Relaxed structures: F-43m GaAs(111)B on R-3m Bi2Se3(0001)

4 cells of GaAs(111)B on 4 of Bi2Se3(0001), with [01-1] along [1-210]; the film is strained by +3.8% and +3.8% in the plane and −1.6% along its normal. The learned potential PET-MAD placed the film on the substrate, for up to three pairs of terminations. DFT then relaxed up to 6 Å on each side of the interface, with the rest of the substrate held and the rest of the film rigid, and the same atoms of each slab alone.

The strained slab of F-43m GaAs(111)B alone (28 As and 28 Ga atoms), relaxed in r2SCAN+rVV10:
56
Lattice="8.2951 0 0 -4.1476 7.1838 0 0 0 33.6" pbc="T T F"
Ga 2.092 5.933 6.484
As 6.214 3.552 7.41
As 2.069 3.689 7.689
As 0.14 7.059 7.685
As 4.023 7.076 7.691
Ga 2.08 1.151 8.105
Ga 6.219 1.326 8.501
Ga -0.149 4.66 8.501
Ga 4.284 4.667 8.507
As 2.072 1.154 10.705
As 6.216 1.163 10.932
As -0.011 4.746 10.931
As 4.145 4.747 10.938
Ga -0.009 2.356 11.632
Ga 4.139 2.356 11.632
Ga -2.083 5.948 11.632
Ga 2.065 5.948 11.632
As -0.01 2.356 14.078
As 4.138 2.356 14.078
As -2.083 5.948 14.078
As 2.064 5.948 14.078
Ga 2.065 3.553 14.843
Ga 6.212 3.553 14.843
Ga -0.009 7.145 14.843
Ga 4.139 7.145 14.843
As 2.064 3.553 17.29
As 6.212 3.553 17.29
As -0.01 7.145 17.29
As 4.138 7.145 17.29
Ga 2.065 1.159 18.054
Ga 6.212 1.159 18.054
Ga -0.009 4.75 18.054
Ga 4.139 4.75 18.054
As 2.064 1.159 20.501
As 6.212 1.159 20.501
As -0.01 4.751 20.501
As 4.138 4.751 20.501
Ga -0.009 2.356 21.265
Ga 4.139 2.356 21.265
Ga -2.083 5.948 21.265
Ga 2.065 5.948 21.265
As -0.009 2.354 23.711
As 4.144 2.353 23.711
As -2.081 5.948 23.702
As 2.069 5.951 23.71
Ga 2.068 3.554 24.451
Ga 6.215 3.55 24.517
Ga -0.003 7.145 24.515
Ga 4.141 7.146 24.518
As 2.07 3.547 26.945
As 4.337 0.068 27.004
As 8.095 0.069 27.006
As 6.216 3.325 27.004
Ga 2.07 0.965 27.076
Ga -0.168 4.838 27.072
Ga 4.309 4.84 27.076

The interface (28 As, 24 Bi, 28 Ga and 36 Se atoms), relaxed in r2SCAN+rVV10:
116
Lattice="8.2951 0 0 -4.1476 7.1838 0 0 0 67.2" pbc="T T F"
Se 0.008 0.007 7.579
Se 4.156 0.007 7.579
Se -2.066 3.599 7.579
Se 2.082 3.599 7.579
Bi 2.08 1.204 9.117
Bi 6.228 1.204 9.117
Bi 0.006 4.795 9.117
Bi 4.154 4.795 9.117
Se 0.005 2.398 11.054
Se 4.153 2.398 11.054
Se -2.069 5.99 11.054
Se 2.079 5.99 11.054
Bi 0 0 12.973
Bi 4.148 0 12.973
Bi -2.074 3.592 12.973
Bi 2.074 3.592 12.973
Se 2.074 1.197 14.532
Se 6.221 1.197 14.532
Se 0 4.789 14.532
Se 4.148 4.789 14.532
Se 0 2.395 17.279
Se 4.148 2.395 17.279
Se -2.074 5.986 17.279
Se 2.074 5.986 17.279
Bi 0 0 18.837
Bi 4.148 0 18.837
Bi -2.074 3.592 18.837
Bi 2.074 3.592 18.837
Se 2.074 1.197 20.773
Se 6.221 1.197 20.773
Se 0 4.789 20.773
Se 4.148 4.789 20.773
Bi 0 2.395 22.708
Bi 4.148 2.395 22.708
Bi -2.074 5.986 22.708
Bi 2.074 5.986 22.708
Se 0 0 24.267
Se 4.148 0 24.267
Se -2.074 3.592 24.267
Se 2.074 3.592 24.267
Se 2.074 1.197 27.014
Se 6.221 1.197 27.014
Se 0 4.789 27.014
Se 4.148 4.789 27.014
Bi 0 2.395 28.572
Bi 4.148 2.395 28.572
Bi -2.074 5.986 28.572
Bi 2.074 5.986 28.572
Se 4.147 0 30.484
Se 2.087 3.603 30.505
Se 6.202 3.602 30.511
Se 4.144 7.165 30.505
Bi 2.075 1.195 32.421
Bi 6.221 1.194 32.435
Bi 0.001 4.789 32.435
Bi 4.147 4.788 32.441
Se -0.004 2.395 33.974
Se 4.141 2.373 33.987
Se -2.059 6.001 33.987
Se 2.05 5.999 34.003
As 2.101 3.628 36.624
As 6.151 3.631 36.642
As 4.128 7.139 36.624
Ga 4.12 4.803 37.628
Ga 1.532 1.508 37.658
Ga 6.713 1.5 37.661
Ga -0.018 4.209 37.661
As 2.081 1.191 40.029
As 6.165 1.193 40.031
As -0.026 4.837 40.032
As 4.12 4.803 40.069
Ga -0.026 2.408 40.782
Ga 4.12 2.43 40.791
Ga -2.12 5.99 40.791
Ga 2.063 5.991 40.793
As -0.035 2.413 43.249
As 4.113 2.413 43.249
As -2.109 6.005 43.249
As 2.039 6.005 43.249
Ga 4.113 0.018 44.014
Ga 8.261 0.018 44.014
Ga 2.04 3.61 44.014
Ga 6.187 3.61 44.014
As 4.113 0.018 46.461
As 8.26 0.018 46.461
As 2.039 3.61 46.461
As 6.186 3.61 46.461
Ga 2.04 1.216 47.225
Ga 6.187 1.216 47.225
Ga -0.034 4.807 47.225
Ga 4.113 4.807 47.225
As 2.039 1.216 49.672
As 6.186 1.216 49.672
As -0.035 4.808 49.672
As 4.113 4.808 49.672
Ga -0.034 2.413 50.436
Ga 4.113 2.413 50.436
Ga -2.108 6.005 50.436
Ga 2.04 6.005 50.436
As -0.035 2.413 52.883
As 4.113 2.413 52.883
As -2.109 6.005 52.883
As 2.039 6.005 52.883
Ga 4.11 0.02 53.624
Ga 8.261 0.019 53.617
Ga 2.039 3.608 53.621
Ga 6.186 3.61 53.617
As 0.069 0.072 56.142
As 2.045 3.488 56.149
As 4.019 0.07 56.155
As 6.191 3.604 56.189
Ga 4.049 4.843 56.444
Ga 6.194 1.129 56.453
Ga 0.041 4.839 56.452
Ga 2.041 1.21 57.376
As 1.976 1.203 59.644

The strained slab of F-43m GaAs(111)B alone (28 As and 28 Ga atoms), relaxed in r2SCAN+rVV10:
56
Lattice="8.2951 0 0 -4.1476 7.1838 0 0 0 38.4" pbc="T T F"
As 2.114 3.614 7.709
As 6.163 3.623 7.709
As 4.146 7.134 7.709
Ga 1.554 1.494 8.746
Ga 6.72 1.491 8.741
Ga -0.008 4.207 8.741
Ga 4.136 4.793 8.732
As 2.092 1.185 11.124
As 6.175 1.186 11.119
As -0.015 4.832 11.119
As 4.132 4.796 11.169
Ga -0.016 2.402 11.876
Ga 4.132 2.425 11.887
Ga -2.109 5.982 11.887
Ga 2.075 5.984 11.887
As -0.02 2.405 14.345
As 4.127 2.405 14.345
As -2.094 5.997 14.345
As 2.054 5.997 14.345
Ga 4.128 0.011 15.11
Ga 8.275 0.011 15.11
Ga 2.054 3.603 15.11
Ga 6.202 3.603 15.11
As 4.127 0.011 17.556
As 8.275 0.011 17.556
As 2.053 3.603 17.556
As 6.201 3.603 17.556
Ga 2.054 1.208 18.321
Ga 6.202 1.208 18.321
Ga -0.02 4.8 18.321
Ga 4.128 4.8 18.321
As 2.053 1.208 20.767
As 6.201 1.208 20.767
As -0.02 4.8 20.767
As 4.127 4.8 20.767
Ga -0.02 2.405 21.532
Ga 4.128 2.405 21.532
Ga -2.094 5.997 21.532
Ga 2.054 5.997 21.532
As -0.02 2.405 23.979
As 4.127 2.405 23.979
As -2.094 5.997 23.979
As 2.054 5.997 23.979
Ga 4.125 0.012 24.72
Ga 8.275 0.012 24.713
Ga 2.054 3.601 24.717
Ga 6.201 3.603 24.712
As 0.084 0.064 27.237
As 2.06 3.481 27.244
As 4.033 0.062 27.25
As 6.206 3.597 27.285
Ga 6.208 1.122 27.549
Ga 0.055 4.832 27.548
Ga 4.063 4.836 27.54
Ga 2.055 1.202 28.472
As 1.991 1.195 30.739
